Relaxed crystal structures

HfVO4 (Imma), relaxed in r2SCAN:
{"group": "Imma", "cell": {"a": 6.522, "b": 6.913, "c": 6.357}, "sites": [["Hf", "4e", 0, 0.25, 0.144], ["V", "4e", 0, 0.25, 0.6448], ["O", "8h", 0, 0.0551, 0.8138], ["O", "8i", 0.1877, 0.25, 0.4308]]}
